Relaxed structures from a DFT study of an adlayer of iPr-amd on Al-terminated θ-CuAl2(001)

They can include metastable forms and reference structures, such as a clean host or a free molecule. Learned potentials proposed many of the starting structures, and made any amorphous part.

A slab (Al80C16Cu30H34N4), relaxed in rev-vdW-DF2 with the first 60 atoms held:
164
Lattice="13.5152 0 0 0 13.5152 0 0 0 27.5" pbc="T T F"
Al 2.275 0.068 6
Al 5.474 0.428 6
Al 13.447 2.275 6
Al 3.131 2.635 6
Al 7.681 2.771 6
Al 10.88 3.131 6
Al 5.338 4.978 6
Al 8.537 5.338 6
Al 13.087 5.474 6
Al 2.771 5.834 6
Al 10.744 7.681 6
Al 0.428 8.041 6
Al 4.978 8.177 6
Al 8.177 8.537 6
Al 2.635 10.384 6
Al 5.834 10.744 6
Al 10.384 10.88 6
Al 0.068 11.24 6
Al 8.041 13.087 6
Al 11.24 13.447 6
Cu 0 0 7.218
Cu 9.461 1.352 7.218
Cu 5.406 2.703 7.218
Cu 1.352 4.055 7.218
Cu 10.812 5.406 7.218
Cu 6.758 6.758 7.218
Cu 2.703 8.109 7.218
Cu 12.164 9.461 7.218
Cu 8.109 10.812 7.218
Cu 4.055 12.164 7.218
Al 3.987 0.924 8.435
Al 7.186 1.284 8.435
Al 11.736 1.419 8.435
Al 1.419 1.779 8.435
Al 9.393 3.627 8.435
Al 12.591 3.987 8.435
Al 3.627 4.122 8.435
Al 6.826 4.482 8.435
Al 1.284 6.33 8.435
Al 4.482 6.69 8.435
Al 9.033 6.826 8.435
Al 12.232 7.186 8.435
Al 6.69 9.033 8.435
Al 9.889 9.393 8.435
Al 0.924 9.529 8.435
Al 4.122 9.889 8.435
Al 12.096 11.736 8.435
Al 1.779 12.096 8.435
Al 6.33 12.232 8.435
Al 9.529 12.591 8.435
Cu 0 0 9.653
Cu 9.461 1.352 9.653
Cu 5.406 2.703 9.653
Cu 1.352 4.055 9.653
Cu 10.812 5.406 9.653
Cu 6.758 6.758 9.653
Cu 2.703 8.109 9.653
Cu 12.164 9.461 9.653
Cu 8.109 10.812 9.653
Cu 4.055 12.164 9.653
Al 2.252 0.067 10.844
Al 5.507 0.424 10.781
Al 3.112 2.588 10.777
Al 7.681 2.75 10.845
Al 10.92 3.105 10.774
Al 5.306 4.981 10.806
Al 8.532 5.306 10.784
Al 13.113 5.515 10.804
Al 2.771 5.823 10.82
Al 10.732 7.706 10.808
Al 4.98 8.211 10.81
Al 8.19 8.546 10.81
Al 2.593 10.414 10.764
Al 5.835 10.754 10.814
Al 10.381 10.921 10.783
Al 0.058 11.271 10.824
Al 8.039 13.099 10.84
Al 11.22 13.439 10.775
Al 13.468 2.253 10.856
Al 0.432 8.08 10.866
Cu 13.508 0.005 12.135
Cu 9.423 1.354 12.106
Cu 5.468 2.687 12.149
Cu 10.828 5.44 12.104
Cu 6.744 6.784 12.12
Cu 2.683 8.137 12.138
Cu 8.132 10.871 12.15
Cu 3.995 12.175 12.126
Cu 1.34 3.992 12.164
Cu 12.179 9.525 12.155
Al 3.887 1 12.977
Al 12.51 3.877 12.992
Al 6.943 4.502 13
Al 1.031 9.871 13.016
Al 4.173 9.891 13.04
Al 11.793 11.869 13.013
Al 6.307 12.383 12.989
Al 11.668 1.375 13.1
Al 9.428 3.649 13.063
Al 3.633 4.107 13.075
Al 1.245 6.325 13.092
Al 4.439 6.62 13.064
Al 9.039 6.865 13.069
Al 12.289 7.211 13.079
Al 6.664 9.079 13.08
Al 9.878 9.356 13.052
Al 7.246 1.358 13.366
Al 1.324 1.762 13.378
Al 1.818 12.439 13.439
Al 9.248 12.791 13.436
H 6.529 3.177 15.111
H 0.252 3.386 15.139
H 2.837 11.047 15.19
H 9.787 11.185 15.209
N 7.537 1.416 15.308
N 1.119 1.55 15.322
N 1.952 12.881 15.341
N 8.838 12.989 15.341
H 4.611 12.571 15.835
H 4.876 1.619 15.916
H 7.51 10.716 15.949
C 1.514 0.458 15.995
C 8.208 0.472 15.987
C 6.838 2.551 15.972
C 0.587 2.767 15.995
H 2.496 3.799 15.974
C 2.618 11.738 16.031
C 9.387 11.795 16.046
H 12.133 1.897 16.297
H 8.689 3.639 16.323
H 11.33 12.701 16.381
H 0.738 10.75 16.485
C 5.512 2.16 16.635
C 3.999 12.074 16.605
C 1.661 3.627 16.672
C 8.316 10.9 16.678
C 12.832 2.563 16.829
C 7.718 3.48 16.817
H 4.975 3.074 16.937
H 7.223 4.461 16.894
H 1.232 4.608 16.928
H 8.763 9.927 16.938
H 4.51 11.14 16.889
C 10.62 12.054 16.922
H 12.33 3.536 16.954
C 1.72 10.907 16.956
H 2.182 9.918 17.103
H 11.125 11.095 17.12
C 1.427 0.427 17.505
C 8.305 0.56 17.494
H 5.628 1.527 17.527
H 3.973 12.724 17.492
H 2.073 3.19 17.593
H 7.862 11.311 17.591
H 9.202 1.14 17.761
H 13.015 2.153 17.831
H 7.897 3.119 17.838
H 0.471 13.483 17.802
H 7.44 1.058 17.932
H 1.471 1.425 17.94
H 1.567 11.352 17.947
H 10.392 12.518 17.89
H 2.229 13.347 17.944
H 8.397 13.092 17.954

A slab (Al80C16Cu30H34N4), relaxed in rev-vdW-DF2 with the first 60 atoms held:
164
Lattice="13.5152 0 0 0 13.5152 0 0 0 27.5" pbc="T T F"
Al 2.275 0.068 6
Al 5.474 0.428 6
Al 13.447 2.275 6
Al 3.131 2.635 6
Al 7.681 2.771 6
Al 10.88 3.131 6
Al 5.338 4.978 6
Al 8.537 5.338 6
Al 13.087 5.474 6
Al 2.771 5.834 6
Al 10.744 7.681 6
Al 0.428 8.041 6
Al 4.978 8.177 6
Al 8.177 8.537 6
Al 2.635 10.384 6
Al 5.834 10.744 6
Al 10.384 10.88 6
Al 0.068 11.24 6
Al 8.041 13.087 6
Al 11.24 13.447 6
Cu 0 0 7.218
Cu 9.461 1.352 7.218
Cu 5.406 2.703 7.218
Cu 1.352 4.055 7.218
Cu 10.812 5.406 7.218
Cu 6.758 6.758 7.218
Cu 2.703 8.109 7.218
Cu 12.164 9.461 7.218
Cu 8.109 10.812 7.218
Cu 4.055 12.164 7.218
Al 3.987 0.924 8.435
Al 7.186 1.284 8.435
Al 11.736 1.419 8.435
Al 1.419 1.779 8.435
Al 9.393 3.627 8.435
Al 12.591 3.987 8.435
Al 3.627 4.122 8.435
Al 6.826 4.482 8.435
Al 1.284 6.33 8.435
Al 4.482 6.69 8.435
Al 9.033 6.826 8.435
Al 12.232 7.186 8.435
Al 6.69 9.033 8.435
Al 9.889 9.393 8.435
Al 0.924 9.529 8.435
Al 4.122 9.889 8.435
Al 12.096 11.736 8.435
Al 1.779 12.096 8.435
Al 6.33 12.232 8.435
Al 9.529 12.591 8.435
Cu 0 0 9.653
Cu 9.461 1.352 9.653
Cu 5.406 2.703 9.653
Cu 1.352 4.055 9.653
Cu 10.812 5.406 9.653
Cu 6.758 6.758 9.653
Cu 2.703 8.109 9.653
Cu 12.164 9.461 9.653
Cu 8.109 10.812 9.653
Cu 4.055 12.164 9.653
Al 2.251 0.067 10.846
Al 5.507 0.425 10.781
Al 3.112 2.587 10.777
Al 7.681 2.752 10.841
Al 10.921 3.105 10.773
Al 5.306 4.982 10.806
Al 8.531 5.307 10.785
Al 13.112 5.515 10.804
Al 2.771 5.823 10.821
Al 10.732 7.705 10.807
Al 4.98 8.209 10.811
Al 8.19 8.546 10.809
Al 2.593 10.413 10.764
Al 5.834 10.751 10.812
Al 10.381 10.921 10.781
Al 0.058 11.271 10.825
Al 8.041 13.1 10.84
Al 11.221 13.44 10.773
Al 13.469 2.252 10.856
Al 0.432 8.08 10.866
Cu 13.505 0.003 12.135
Cu 9.424 1.355 12.107
Cu 5.465 2.687 12.146
Cu 10.828 5.44 12.105
Cu 6.744 6.784 12.121
Cu 2.683 8.136 12.138
Cu 8.134 10.872 12.148
Cu 3.995 12.175 12.127
Cu 1.339 3.991 12.163
Cu 12.179 9.527 12.155
Al 3.888 1 12.98
Al 12.509 3.877 12.991
Al 6.938 4.501 13.003
Al 9.878 9.354 13.049
Al 1.031 9.87 13.015
Al 4.174 9.89 13.041
Al 11.78 11.871 13.013
Al 6.309 12.384 12.981
Al 11.668 1.375 13.1
Al 9.424 3.649 13.058
Al 3.632 4.106 13.076
Al 1.243 6.325 13.091
Al 4.438 6.619 13.065
Al 9.038 6.865 13.07
Al 12.288 7.212 13.079
Al 6.667 9.08 13.081
Al 7.25 1.372 13.361
Al 1.323 1.761 13.378
Al 1.817 12.439 13.439
Al 9.242 12.8 13.448
H 6.43 3.118 15.113
H 0.246 3.383 15.135
H 2.798 11.03 15.197
H 9.666 11.121 15.182
N 7.471 1.376 15.309
N 1.119 1.55 15.321
N 1.943 12.878 15.343
N 8.762 12.945 15.348
H 4.597 12.521 15.835
C 8.046 0.369 15.989
C 1.509 0.457 15.996
C 6.768 2.508 15.974
C 0.583 2.767 15.992
H 2.487 3.809 15.969
C 2.589 11.727 16.036
C 9.307 11.737 16.033
H 4.837 1.513 16.06
H 7.367 10.76 16.121
H 8.583 3.683 16.155
H 11.299 12.571 16.229
H 12.134 1.886 16.3
H 0.693 10.771 16.492
C 3.976 12.042 16.61
C 5.464 2.155 16.699
C 1.653 3.632 16.667
C 8.281 10.836 16.731
C 12.828 2.561 16.827
C 7.694 3.444 16.759
H 8.704 9.824 16.821
C 10.577 12.013 16.847
H 4.903 3.084 16.887
H 12.32 3.531 16.944
H 1.219 4.611 16.924
H 4.468 11.102 16.903
H 7.165 4.388 16.964
C 1.679 10.911 16.962
H 2.124 9.914 17.109
H 11.043 11.056 17.133
C 7.805 0.24 17.475
C 1.423 0.431 17.506
H 3.959 12.701 17.491
H 2.068 3.197 17.588
H 6.878 13.182 17.641
H 5.609 1.652 17.665
H 8.032 3.04 17.724
H 8.005 11.17 17.74
H 13.014 2.16 17.831
H 10.399 12.587 17.768
H 0.465 13.492 17.806
H 1.473 1.43 17.937
H 2.223 13.348 17.945
H 7.681 1.212 17.951
H 1.534 11.358 17.954
H 8.619 13.231 17.978

A slab (Al80C16Cu30H34N4), relaxed in rev-vdW-DF2 with the first 60 atoms held:
164
Lattice="13.5152 0 0 0 13.5152 0 0 0 27.5" pbc="T T F"
Al 2.275 0.068 6
Al 5.474 0.428 6
Al 13.447 2.275 6
Al 3.131 2.635 6
Al 7.681 2.771 6
Al 10.88 3.131 6
Al 5.338 4.978 6
Al 8.537 5.338 6
Al 13.087 5.474 6
Al 2.771 5.834 6
Al 10.744 7.681 6
Al 0.428 8.041 6
Al 4.978 8.177 6
Al 8.177 8.537 6
Al 2.635 10.384 6
Al 5.834 10.744 6
Al 10.384 10.88 6
Al 0.068 11.24 6
Al 8.041 13.087 6
Al 11.24 13.447 6
Cu 0 0 7.218
Cu 9.461 1.352 7.218
Cu 5.406 2.703 7.218
Cu 1.352 4.055 7.218
Cu 10.812 5.406 7.218
Cu 6.758 6.758 7.218
Cu 2.703 8.109 7.218
Cu 12.164 9.461 7.218
Cu 8.109 10.812 7.218
Cu 4.055 12.164 7.218
Al 3.987 0.924 8.435
Al 7.186 1.284 8.435
Al 11.736 1.419 8.435
Al 1.419 1.779 8.435
Al 9.393 3.627 8.435
Al 12.591 3.987 8.435
Al 3.627 4.122 8.435
Al 6.826 4.482 8.435
Al 1.284 6.33 8.435
Al 4.482 6.69 8.435
Al 9.033 6.826 8.435
Al 12.232 7.186 8.435
Al 6.69 9.033 8.435
Al 9.889 9.393 8.435
Al 0.924 9.529 8.435
Al 4.122 9.889 8.435
Al 12.096 11.736 8.435
Al 1.779 12.096 8.435
Al 6.33 12.232 8.435
Al 9.529 12.591 8.435
Cu 0 0 9.653
Cu 9.461 1.352 9.653
Cu 5.406 2.703 9.653
Cu 1.352 4.055 9.653
Cu 10.812 5.406 9.653
Cu 6.758 6.758 9.653
Cu 2.703 8.109 9.653
Cu 12.164 9.461 9.653
Cu 8.109 10.812 9.653
Cu 4.055 12.164 9.653
Al 2.251 0.067 10.846
Al 5.507 0.425 10.782
Al 3.111 2.587 10.777
Al 7.681 2.752 10.841
Al 10.92 3.105 10.773
Al 5.306 4.982 10.806
Al 8.531 5.307 10.785
Al 13.112 5.515 10.804
Al 2.77 5.823 10.821
Al 10.732 7.705 10.807
Al 4.979 8.209 10.811
Al 8.19 8.545 10.809
Al 2.593 10.413 10.764
Al 5.834 10.75 10.811
Al 10.381 10.921 10.782
Al 0.057 11.271 10.825
Al 8.04 13.099 10.841
Al 11.22 13.44 10.773
Al 13.468 2.252 10.855
Al 0.432 8.08 10.866
Cu 13.504 0.003 12.134
Cu 9.422 1.355 12.107
Cu 5.464 2.687 12.145
Cu 10.827 5.439 12.105
Cu 6.743 6.784 12.121
Cu 2.683 8.136 12.138
Cu 8.134 10.871 12.147
Cu 3.993 12.174 12.127
Cu 1.338 3.991 12.163
Cu 12.178 9.527 12.155
Al 3.887 1 12.98
Al 12.508 3.876 12.989
Al 6.937 4.5 13.003
Al 9.877 9.354 13.049
Al 1.03 9.869 13.014
Al 4.173 9.89 13.041
Al 11.781 11.871 13.013
Al 6.308 12.38 12.981
Al 11.666 1.374 13.1
Al 9.423 3.649 13.06
Al 3.631 4.106 13.075
Al 1.242 6.325 13.091
Al 4.438 6.619 13.065
Al 9.038 6.865 13.07
Al 12.287 7.212 13.079
Al 6.666 9.08 13.081
Al 7.247 1.369 13.357
Al 1.323 1.761 13.377
Al 1.814 12.438 13.438
Al 9.242 12.799 13.447
H 6.396 3.098 15.105
H 0.232 3.377 15.13
H 2.773 11.02 15.198
H 9.682 11.13 15.184
N 7.456 1.368 15.305
N 1.114 1.549 15.319
N 1.934 12.876 15.343
N 8.761 12.946 15.348
H 4.584 12.491 15.845
C 8.035 0.364 15.986
C 1.502 0.456 15.995
H 4.817 1.469 16.042
C 6.736 2.491 15.968
C 0.572 2.764 15.989
H 2.47 3.818 15.963
C 2.568 11.718 16.037
C 9.316 11.744 16.035
H 7.384 10.75 16.122
H 8.535 3.689 16.163
H 11.3 12.595 16.23
H 12.129 1.871 16.301
H 0.66 10.78 16.483
C 3.955 12.018 16.617
C 5.431 2.12 16.684
C 1.638 3.636 16.662
C 8.298 10.834 16.732
C 12.819 2.553 16.824
C 7.646 3.436 16.761
H 8.729 9.824 16.82
C 10.582 12.034 16.85
H 4.856 3.042 16.867
H 12.304 3.521 16.936
H 1.198 4.613 16.918
H 4.437 11.071 16.909
H 7.103 4.373 16.965
C 1.645 10.91 16.959
H 2.079 9.909 17.107
H 11.055 11.083 17.141
C 7.788 0.231 17.471
C 1.417 0.432 17.504
H 3.942 12.674 17.499
H 2.056 3.205 17.583
H 6.865 13.166 17.632
H 5.577 1.621 17.652
H 7.983 3.034 17.726
H 8.02 11.163 17.741
H 13.007 2.159 17.831
H 10.397 12.612 17.767
H 0.457 13.501 17.807
H 7.655 1.202 17.948
H 1.475 1.432 17.934
H 1.499 11.359 17.949
H 2.214 13.345 17.943
H 8.604 13.228 17.977

A slab (Al80C24Cu30H51N6), relaxed in rev-vdW-DF2 with the first 60 atoms held:
191
Lattice="13.5152 0 0 0 13.5152 0 0 0 27.5" pbc="T T F"
Al 2.275 0.068 6
Al 5.474 0.428 6
Al 13.447 2.275 6
Al 3.131 2.635 6
Al 7.681 2.771 6
Al 10.88 3.131 6
Al 5.338 4.978 6
Al 8.537 5.338 6
Al 13.087 5.474 6
Al 2.771 5.834 6
Al 10.744 7.681 6
Al 0.428 8.041 6
Al 4.978 8.177 6
Al 8.177 8.537 6
Al 2.635 10.384 6
Al 5.834 10.744 6
Al 10.384 10.88 6
Al 0.068 11.24 6
Al 8.041 13.087 6
Al 11.24 13.447 6
Cu 0 0 7.218
Cu 9.461 1.352 7.218
Cu 5.406 2.703 7.218
Cu 1.352 4.055 7.218
Cu 10.812 5.406 7.218
Cu 6.758 6.758 7.218
Cu 2.703 8.109 7.218
Cu 12.164 9.461 7.218
Cu 8.109 10.812 7.218
Cu 4.055 12.164 7.218
Al 3.987 0.924 8.435
Al 7.186 1.284 8.435
Al 11.736 1.419 8.435
Al 1.419 1.779 8.435
Al 9.393 3.627 8.435
Al 12.591 3.987 8.435
Al 3.627 4.122 8.435
Al 6.826 4.482 8.435
Al 1.284 6.33 8.435
Al 4.482 6.69 8.435
Al 9.033 6.826 8.435
Al 12.232 7.186 8.435
Al 6.69 9.033 8.435
Al 9.889 9.393 8.435
Al 0.924 9.529 8.435
Al 4.122 9.889 8.435
Al 12.096 11.736 8.435
Al 1.779 12.096 8.435
Al 6.33 12.232 8.435
Al 9.529 12.591 8.435
Cu 0 0 9.653
Cu 9.461 1.352 9.653
Cu 5.406 2.703 9.653
Cu 1.352 4.055 9.653
Cu 10.812 5.406 9.653
Cu 6.758 6.758 9.653
Cu 2.703 8.109 9.653
Cu 12.164 9.461 9.653
Cu 8.109 10.812 9.653
Cu 4.055 12.164 9.653
Al 2.269 0.131 10.769
Al 3.136 2.67 10.845
Al 10.937 3.125 10.755
Al 5.325 4.984 10.802
Al 8.533 5.288 10.789
Al 13.108 5.461 10.837
Al 2.807 5.839 10.775
Al 10.703 7.69 10.791
Al 0.433 8.02 10.764
Al 4.968 8.182 10.83
Al 8.162 8.53 10.808
Al 2.621 10.402 10.83
Al 5.801 10.721 10.768
Al 10.373 10.939 10.778
Al 0.047 11.268 10.84
Al 8.012 13.104 10.831
Al 11.227 13.465 10.795
Al 5.461 0.446 10.871
Al 13.48 2.301 10.86
Al 7.663 2.729 10.867
Cu 9.434 1.329 12.124
Cu 1.372 4.079 12.14
Cu 10.877 5.418 12.139
Cu 6.696 6.765 12.147
Cu 2.726 8.166 12.099
Cu 12.119 9.53 12.119
Cu 8.121 10.846 12.106
Cu 13.488 0.084 12.168
Cu 5.407 2.674 12.222
Cu 3.999 12.172 12.159
Al 12.389 7.237 12.944
Al 3.597 1.051 13.05
Al 11.723 1.646 12.99
Al 3.728 4.436 13.037
Al 6.962 4.464 13.01
Al 6.548 9.138 12.957
Al 9.83 9.298 13.01
Al 11.79 11.88 13.005
Al 1.682 12.06 13.009
Al 6.305 12.313 12.982
Al 9.468 3.627 13.078
Al 1.37 6.377 13.075
Al 9.011 6.808 13.074
Al 0.886 9.55 13.054
Al 7.26 1.3 13.379
Al 12.675 4.163 13.372
Al 4.479 7.045 13.435
Al 3.991 9.928 13.351
Al 9.248 12.713 13.412
Al 1.078 2.033 13.527
H 12.176 6.196 15.047
H 9.482 10.839 15.023
H 6.507 2.966 15.248
H 5.669 5.75 15.178
H 2.988 11.56 15.156
N 7.52 1.193 15.336
N 12.944 4.33 15.311
N 4.688 7.538 15.329
N 3.842 9.712 15.297
N 8.727 12.712 15.307
H 1.435 0.439 15.431
N 0.595 2.306 15.43
H 12.566 0.111 15.617
H 7.166 10.526 15.821
H 10.34 4.88 15.866
C 12.39 5.562 15.932
C 9.146 11.417 15.912
C 8.038 0.132 15.981
C 13.505 3.349 16.031
C 5.407 6.432 16.015
H 7.271 7.536 15.959
C 4.357 8.669 15.97
C 3.323 10.915 15.994
H 4.945 1.232 16.062
C 6.832 2.288 16.064
H 1.273 10.238 16.122
H 5.272 11.853 16.055
C 0.906 1.06 16.184
H 0.831 6.466 16.201
H 11.199 12.008 16.235
H 8.521 3.62 16.253
H 3.711 5.114 16.292
C 13.152 0.281 16.533
C 8.033 10.549 16.502
C 11.013 5.382 16.579
C 6.766 6.814 16.619
H 8.411 9.518 16.59
C 5.519 1.879 16.743
H 7.404 5.921 16.669
C 13.387 6.4 16.741
C 4.383 11.767 16.701
H 10.583 6.373 16.8
H 12.992 7.424 16.836
C 2.046 10.64 16.796
C 10.4 11.495 16.786
H 3.992 12.783 16.847
H 4.913 2.777 16.928
C 7.785 3.135 16.913
C 4.486 5.595 16.912
H 10.746 10.473 17.009
H 13.408 12.813 16.959
H 2.709 1.889 17.084
H 1.666 11.58 17.224
H 12.505 0.8 17.256
C 1.904 1.187 17.344
H 7.225 3.922 17.44
H 5.066 4.808 17.415
C 4.67 8.817 17.445
H 2.36 0.204 17.526
C 13.47 3.424 17.543
H 11.016 4.799 17.512
H 7.696 10.866 17.498
C 7.777 13.445 17.458
H 6.71 7.239 17.63
H 5.656 9.294 17.553
H 2.175 9.929 17.623
H 6.831 12.898 17.59
H 5.643 1.358 17.701
H 8.344 2.566 17.668
H 3.973 6.178 17.689
H 4.697 11.387 17.683
H 10.252 12.015 17.743
H 0.066 6.022 17.753
H 0.949 3.698 17.927
H 12.754 4.162 17.896
H 8.571 12.863 17.928
H 7.684 0.873 17.995
H 13.197 2.462 17.983
H 4.705 7.86 17.963
H 3.943 9.449 17.954
H 1.452 1.505 18.291

A slab (Al80C24Cu30H51N6), relaxed in rev-vdW-DF2 with the first 60 atoms held:
191
Lattice="13.5152 0 0 0 13.5152 0 0 0 27.5" pbc="T T F"
Al 2.275 0.068 6
Al 5.474 0.428 6
Al 13.447 2.275 6
Al 3.131 2.635 6
Al 7.681 2.771 6
Al 10.88 3.131 6
Al 5.338 4.978 6
Al 8.537 5.338 6
Al 13.087 5.474 6
Al 2.771 5.834 6
Al 10.744 7.681 6
Al 0.428 8.041 6
Al 4.978 8.177 6
Al 8.177 8.537 6
Al 2.635 10.384 6
Al 5.834 10.744 6
Al 10.384 10.88 6
Al 0.068 11.24 6
Al 8.041 13.087 6
Al 11.24 13.447 6
Cu 0 0 7.218
Cu 9.461 1.352 7.218
Cu 5.406 2.703 7.218
Cu 1.352 4.055 7.218
Cu 10.812 5.406 7.218
Cu 6.758 6.758 7.218
Cu 2.703 8.109 7.218
Cu 12.164 9.461 7.218
Cu 8.109 10.812 7.218
Cu 4.055 12.164 7.218
Al 3.987 0.924 8.435
Al 7.186 1.284 8.435
Al 11.736 1.419 8.435
Al 1.419 1.779 8.435
Al 9.393 3.627 8.435
Al 12.591 3.987 8.435
Al 3.627 4.122 8.435
Al 6.826 4.482 8.435
Al 1.284 6.33 8.435
Al 4.482 6.69 8.435
Al 9.033 6.826 8.435
Al 12.232 7.186 8.435
Al 6.69 9.033 8.435
Al 9.889 9.393 8.435
Al 0.924 9.529 8.435
Al 4.122 9.889 8.435
Al 12.096 11.736 8.435
Al 1.779 12.096 8.435
Al 6.33 12.232 8.435
Al 9.529 12.591 8.435
Cu 0 0 9.653
Cu 9.461 1.352 9.653
Cu 5.406 2.703 9.653
Cu 1.352 4.055 9.653
Cu 10.812 5.406 9.653
Cu 6.758 6.758 9.653
Cu 2.703 8.109 9.653
Cu 12.164 9.461 9.653
Cu 8.109 10.812 9.653
Cu 4.055 12.164 9.653
Al 2.268 0.133 10.762
Al 3.136 2.675 10.845
Al 10.934 3.124 10.757
Al 5.326 4.982 10.801
Al 8.533 5.284 10.788
Al 13.11 5.466 10.835
Al 2.808 5.841 10.778
Al 10.709 7.69 10.792
Al 0.438 8.027 10.772
Al 4.969 8.18 10.83
Al 8.17 8.528 10.8
Al 2.621 10.402 10.834
Al 5.802 10.717 10.763
Al 10.377 10.939 10.778
Al 0.047 11.268 10.841
Al 8.014 13.104 10.828
Al 11.226 13.466 10.797
Al 5.463 0.446 10.867
Al 13.478 2.304 10.859
Al 7.662 2.724 10.874
Cu 9.43 1.324 12.13
Cu 1.374 4.083 12.142
Cu 10.878 5.417 12.137
Cu 6.703 6.761 12.144
Cu 2.736 8.171 12.108
Cu 12.125 9.531 12.121
Cu 8.126 10.844 12.101
Cu 13.486 0.086 12.167
Cu 5.407 2.673 12.226
Cu 3.998 12.175 12.154
Al 12.39 7.238 12.946
Al 6.569 9.129 12.944
Al 3.586 1.05 13.037
Al 11.72 1.645 12.992
Al 3.734 4.444 13.043
Al 6.961 4.463 13.012
Al 9.834 9.303 13.012
Al 11.792 11.882 13.012
Al 1.679 12.064 13.008
Al 6.306 12.311 12.969
Al 9.469 3.627 13.084
Al 1.37 6.382 13.078
Al 9.021 6.811 13.065
Al 0.892 9.553 13.069
Al 4.035 9.936 13.336
Al 7.252 1.285 13.384
Al 12.674 4.163 13.368
Al 4.5 7.055 13.445
Al 9.239 12.699 13.415
Al 1.073 2.036 13.525
H 12.125 6.178 15.043
H 9.639 10.896 15.083
H 3.013 11.585 15.111
H 5.618 5.74 15.236
N 7.538 1.198 15.344
H 6.707 3.06 15.263
N 12.932 4.329 15.309
N 4.67 7.552 15.338
N 3.877 9.748 15.287
N 8.732 12.707 15.31
H 1.441 0.448 15.436
N 0.598 2.314 15.428
H 12.604 0.069 15.648
H 7.282 10.408 15.574
H 7.318 7.412 15.716
H 4.902 1.494 15.753
H 5.301 12.003 15.779
H 10.317 4.828 15.879
C 12.356 5.552 15.928
C 9.169 11.428 15.937
C 8.094 0.159 15.99
C 13.507 3.357 16.029
C 5.401 6.468 16.047
C 4.282 8.671 15.975
C 3.396 10.981 15.958
C 6.881 2.315 16.066
C 0.923 1.076 16.189
H 0.783 6.487 16.194
H 1.478 10.074 16.423
C 8.032 10.5 16.376
H 3.661 5.277 16.54
C 6.787 6.905 16.538
C 4.522 11.843 16.542
C 13.171 0.302 16.564
C 5.48 1.956 16.57
C 10.986 5.347 16.583
H 8.449 9.498 16.56
H 11.057 12.253 16.616
H 8.777 3.181 16.674
C 13.338 6.412 16.732
H 7.383 6.025 16.82
H 10.539 6.33 16.803
H 12.928 7.431 16.817
H 4.124 12.831 16.813
H 4.946 2.866 16.878
C 2.179 10.796 16.872
C 4.56 5.664 17.046
C 10.302 11.537 16.964
H 1.649 11.754 16.956
H 2.722 1.945 17.056
C 7.763 3.049 17.082
H 10.79 10.553 17.058
H 13.423 12.867 17.057
H 12.505 0.862 17.238
C 1.942 1.221 17.331
H 7.345 4.05 17.263
H 7.517 10.819 17.294
H 5.478 1.262 17.423
H 5.149 4.807 17.402
H 6.771 7.585 17.402
H 5.002 11.418 17.435
C 8.035 0.072 17.5
H 2.428 0.251 17.5
C 13.492 3.444 17.541
H 11.009 4.77 17.52
C 4.261 8.704 17.489
H 0.02 6.046 17.748
H 3.294 8.316 17.845
H 7.984 12.551 17.835
H 8.947 0.515 17.929
H 7.175 0.599 17.912
H 0.97 3.746 17.905
H 12.764 4.168 17.899
H 4.242 6.229 17.93
H 5.045 8.087 17.924
H 4.38 9.715 17.877
H 2.423 10.467 17.89
H 13.251 2.48 17.996
H 9.966 11.839 17.965
H 7.839 2.551 18.057
H 1.502 1.526 18.288
